Relaxed point defects in CaCsI3 (Pnma)

Each is one defect in a periodic cell, named by the atoms that it adds and removes. Nearby atoms may have rearranged, and its site needn't be the most stable one. Unless it was free, the lattice is the bulk crystal's, which may come from another functional.

La in place of one Ca atom (Ca11Cs12I36La, charge +1), relaxed in r2SCAN+rVV10:
60
Lattice="8.6794 0 -8.3962 0 -12.2325 0 -8.6794 0 -16.7924" pbc="T T T"
I -2.556 -5.699 -22.667
I -0.071 -9.163 -21.67
Ca 0.002 -6.117 -20.994
La 0.007 -0.003 -20.997
Cs -3.951 -9.076 -20.873
I 0.085 -3.072 -20.314
I 2.658 -11.815 -19.363
I -6.041 -11.88 -19.334
I 2.554 -6.542 -19.318
I -1.771 -6.539 -18.505
I -1.694 -11.758 -18.397
I -4.284 -3.047 -17.34
Cs -8.128 -9.131 -17.12
Cs 0.533 -9.071 -16.82
Ca -4.341 -6.117 -16.796
Ca -4.336 -0.001 -16.796
Cs -0.54 -3.104 -16.466
I -4.391 -9.188 -16.252
I 4.355 -9.178 -16.316
I -6.981 -0.485 -15.2
I 1.72 -0.333 -15.168
I -6.909 -5.69 -15.089
I 1.797 -5.747 -15.08
I -2.531 -5.827 -14.317
I -2.632 -0.348 -14.257
I 0.034 -9.176 -13.041
Cs -4.712 -3.162 -12.713
Cs 3.81 -3.073 -12.738
Ca 0.028 -6.12 -12.567
Ca -0.005 -0.002 -12.605
Cs 4.866 -9.164 -12.46
Cs -3.731 -9.129 -12.401
I -0.051 -3.058 -12.118
I 2.6 -11.868 -10.967
I 2.598 -6.491 -10.907
I -1.766 -11.872 -10.079
I -1.761 -6.46 -10.076
I 6.891 -6.484 -10.108
I 6.968 -11.903 -10.023
I 4.32 -3.059 -8.883
I -4.383 -3.047 -8.904
Cs 0.516 -9.18 -8.563
Ca 4.306 0.001 -8.461
Ca -4.335 -6.112 -8.403
Ca 4.339 -6.125 -8.393
Cs 8.137 -3.159 -8.371
Ca -4.3 -0.004 -8.336
Cs -0.518 -3.055 -8.231
I 4.383 -9.189 -7.891
I 1.761 -5.772 -6.723
I 1.771 -0.359 -6.716
I -2.594 -5.75 -5.884
I -2.589 -0.373 -5.831
I 6.027 -0.412 -5.83
I 0.04 -9.176 -4.679
Cs 3.746 -3.104 -4.398
Ca 0.012 -12.231 -4.191
Ca -0.022 -6.115 -4.226
I -0.03 -3.058 -3.756
I 2.545 -6.42 -2.493

La in place of one Ca atom (Ca11Cs12I36La, charge -1, atomic moments summing to 0.8 μB), loosely relaxed in r2SCAN+rVV10:
60
Lattice="8.6794 0 -8.3962 0 -12.2325 0 -8.6794 0 -16.7924" pbc="T T T"
I 0.101 -9.056 -21.482
La 0.008 -12.224 -20.983
Ca 0.005 -6.116 -20.994
Cs -3.65 -9.242 -20.803
I -0.092 -3.173 -20.507
I 2.742 -11.862 -19.264
I 2.631 -6.446 -19.312
I -1.748 -6.489 -18.44
I -1.781 -11.874 -18.324
I -4.359 -3.077 -17.331
Cs 0.577 -9.208 -17.12
Cs -8.118 -9.199 -16.865
Ca -4.339 -6.119 -16.799
Ca -4.342 -0.002 -16.797
Cs -0.557 -3.039 -16.73
I -4.315 -9.161 -16.267
I 4.367 -9.165 -16.212
I -6.902 -0.368 -15.268
I -6.925 -5.747 -15.155
I 1.739 -5.705 -15.133
I 1.753 -0.409 -15.125
I -2.62 -5.684 -14.231
I -2.622 -0.401 -14.219
I -0.007 -9.171 -13.185
Cs 3.785 -3.061 -12.802
Cs -5.013 -2.998 -12.782
Ca -0.018 -6.116 -12.615
Ca -0.022 -0.001 -12.619
Cs -3.845 -9.167 -12.454
Cs 4.886 -9.174 -12.391
I 0.014 -3.061 -12.039
I 2.577 -11.843 -10.961
I 2.581 -6.504 -10.94
I 6.93 -11.829 -10.07
I -1.735 -6.51 -10.055
I 6.949 -6.524 -10.057
I -1.708 -11.84 -10.043
I 4.315 -3.072 -8.981
I -4.306 -3.062 -8.88
Cs 0.544 -9.175 -8.568
Ca -4.302 -12.228 -8.365
Ca -4.337 -6.117 -8.39
Ca 4.343 -6.119 -8.405
Ca 4.311 -0.008 -8.43
Cs -0.544 -3.059 -8.222
Cs 8.11 -3.034 -8.081
I 4.318 -9.174 -7.902
I 1.71 -0.386 -6.756
I 1.737 -5.729 -6.745
I 6.057 -5.785 -5.881
I -2.58 -5.73 -5.852
I 5.955 -0.378 -5.927
I -2.577 -0.394 -5.83
I -0.031 -9.173 -4.753
Cs 3.85 -3.067 -4.351
Ca 0.021 -6.119 -4.184
Ca 0.023 0 -4.18
I 0.026 -3.064 -3.612
I 2.623 -11.826 -2.586
I 2.622 -6.56 -2.574

La in place of one Ca atom (Ca11Cs12I36La, charge -3), relaxed in r2SCAN+rVV10:
60
Lattice="8.6794 0 -8.3962 0 -12.2325 0 -8.6794 0 -16.7924" pbc="T T T"
I 0.136 -9.065 -21.255
La -0.012 -12.226 -20.99
Ca 0.005 -6.117 -20.993
Cs -3.611 -9.243 -20.8
I -0.123 -3.165 -20.742
I 2.719 -11.965 -19.278
I 2.657 -6.328 -19.313
I -1.739 -6.43 -18.419
I -1.786 -11.898 -18.34
Cs 0.63 -9.209 -17.284
I -4.372 -3.074 -17.308
Cs -0.497 -3.02 -16.961
Ca -4.337 -6.118 -16.795
Ca 4.339 -6.114 -16.768
Ca -4.341 -0.002 -16.794
Cs -8.172 -9.213 -16.636
I -4.297 -9.162 -16.29
I 4.335 -9.162 -16.228
I -6.931 -5.81 -15.167
I 1.696 -5.693 -15.166
I -6.895 -0.332 -15.239
I 1.724 -0.423 -15.146
I -2.66 -5.682 -14.195
I -2.644 -0.387 -14.19
I -0.055 -9.17 -13.225
Cs 3.766 -3.066 -12.81
Cs -5.05 -2.991 -12.781
Ca -0.023 -12.23 -12.632
Ca -0.038 -6.115 -12.634
Cs -3.915 -9.16 -12.428
Cs 4.903 -9.166 -12.377
I 0.009 -3.058 -12.023
I 2.586 -11.868 -10.992
I 2.567 -6.48 -10.974
I -1.696 -11.843 -10.031
I 6.968 -11.827 -10.038
I -1.721 -6.498 -10.036
I 6.997 -6.531 -10.017
I 4.35 -3.074 -8.969
I -4.269 -3.06 -8.83
Cs 0.565 -9.17 -8.591
Ca -4.313 -12.226 -8.371
Ca 4.347 -6.122 -8.425
Ca 4.32 -0.009 -8.43
Cs -0.551 -3.068 -8.207
I 4.284 -9.177 -7.966
Cs 8.069 -3.028 -7.914
I 1.725 -5.74 -6.764
I 1.699 -0.389 -6.776
I 6.03 -5.908 -5.876
I 5.958 -0.27 -5.916
I -2.575 -5.752 -5.815
I -2.593 -0.372 -5.799
I -0.03 -9.177 -4.783
Cs 3.915 -3.08 -4.376
Ca 0.038 -6.121 -4.166
Ca 0.026 -0.004 -4.17
I 0.068 -3.065 -3.577
I 2.648 -11.839 -2.61
I 2.661 -6.561 -2.599

La in place of one Ca atom (Ca11Cs12I36La, charge -2, atomic moments summing to 0.4 μB), relaxed in r2SCAN+rVV10:
60
Lattice="8.6794 0 -8.3962 0 -12.2325 0 -8.6794 0 -16.7924" pbc="T T T"
I 0.152 -9.078 -21.416
Ca 0.005 -6.135 -20.992
La 0.014 -0.021 -21
Cs -3.647 -9.257 -20.836
I -0.113 -3.191 -20.575
I 2.742 -11.917 -19.265
I 2.632 -6.422 -19.314
I -1.741 -6.49 -18.429
I -1.782 -11.89 -18.333
I -4.362 -3.085 -17.337
Cs 0.617 -9.237 -17.177
Cs -8.137 -9.215 -16.833
Ca -4.339 -6.127 -16.8
Ca 4.345 -6.12 -16.777
Cs -0.536 -3.046 -16.773
Ca -4.337 -0.01 -16.798
I -4.314 -9.171 -16.265
I 4.359 -9.17 -16.214
I -6.896 -0.381 -15.278
I -6.928 -5.774 -15.16
I 1.723 -5.713 -15.148
I 1.745 -0.417 -15.134
I -2.632 -5.68 -14.231
I -2.629 -0.414 -14.209
I -0.031 -9.174 -13.205
Cs 3.774 -3.068 -12.798
Cs -5.005 -3.008 -12.753
Ca -0.019 -6.118 -12.618
Ca -0.018 0 -12.621
Cs -3.846 -9.174 -12.451
Cs 4.893 -9.168 -12.396
I 0.007 -3.059 -12.04
I 2.575 -11.864 -10.973
I 2.582 -6.486 -10.955
I 6.941 -11.825 -10.066
I -1.701 -11.842 -10.037
I -1.73 -6.509 -10.048
I 6.963 -6.531 -10.043
I 4.337 -3.072 -8.972
I -4.303 -3.061 -8.866
Cs 0.561 -9.167 -8.583
Ca -4.296 -12.229 -8.361
Ca 4.341 -6.123 -8.412
Ca 4.309 -0.014 -8.439
Cs -0.556 -3.069 -8.212
Cs 8.076 -3.042 -8.029
I 4.304 -9.182 -7.932
I 1.734 -5.73 -6.751
I 1.714 -0.395 -6.759
I 6.055 -5.838 -5.875
I 5.959 -0.35 -5.941
I -2.576 -5.735 -5.836
I -2.571 -0.387 -5.82
I -0.03 -9.178 -4.762
Cs 3.859 -3.067 -4.361
Ca 0.026 -6.12 -4.179
Ca 0.024 -0.004 -4.18
I 0.051 -3.065 -3.589
I 2.634 -11.822 -2.592
I 2.645 -6.581 -2.582

La in place of one Ca atom (Ca11Cs12I36La, atomic moments summing to 0.5 μB), relaxed in r2SCAN+rVV10:
60
Lattice="8.6794 0 -8.3962 0 -12.2325 0 -8.6794 0 -16.7924" pbc="T T T"
I -2.586 -5.775 -22.676
I 0.152 -9.101 -21.571
Ca 0.006 -6.12 -20.995
La 0.012 -0.007 -20.99
Cs -3.681 -9.222 -20.833
I -0.137 -3.141 -20.41
I 2.693 -11.809 -19.273
I 2.595 -6.46 -19.309
I -1.741 -6.529 -18.455
I -1.697 -11.844 -18.311
I -4.339 -3.062 -17.351
Cs -8.114 -9.16 -17.024
Cs 0.594 -9.136 -16.938
Ca -4.339 -6.119 -16.799
Ca -4.339 -0.002 -16.799
Cs -0.562 -3.074 -16.566
I -4.336 -9.176 -16.248
I 4.377 -9.162 -16.233
I -6.976 -0.396 -15.284
I -6.931 -5.704 -15.138
I 1.761 -5.726 -15.116
I 1.738 -0.372 -15.141
I -2.617 -5.701 -14.247
I -2.649 -0.391 -14.225
I -0.012 -9.168 -13.131
Cs 3.784 -3.066 -12.788
Cs -4.981 -3.017 -12.755
Ca -0.025 -12.231 -12.614
Ca -0.012 -6.111 -12.599
Cs 4.881 -9.168 -12.404
Cs -3.805 -9.138 -12.424
I -0.006 -3.055 -12.073
I 2.576 -11.841 -10.965
I 2.579 -6.504 -10.932
I 6.944 -11.862 -10.053
I -1.739 -11.836 -10.062
I -1.747 -6.508 -10.065
I 6.922 -6.508 -10.078
I 4.302 -3.07 -8.953
I -4.33 -3.045 -8.904
Cs 0.532 -9.174 -8.559
Ca 4.303 -0.01 -8.451
Ca -4.325 -6.105 -8.39
Ca 4.331 -6.128 -8.405
Ca -4.295 -12.223 -8.343
Cs -0.528 -3.058 -8.24
Cs 8.087 -3.1 -8.247
I 4.335 -9.188 -7.893
I 1.748 -5.727 -6.733
I 1.745 -0.396 -6.734
I -2.58 -5.718 -5.86
I 6.003 -0.423 -5.921
I -2.577 -0.407 -5.827
I -0.014 -9.178 -4.727
Cs 3.814 -3.098 -4.381
Ca 0.013 -6.121 -4.199
Ca 0.025 -0.003 -4.185
I 0.036 -3.065 -3.658
I 2.649 -11.835 -2.578
I 2.621 -6.55 -2.557
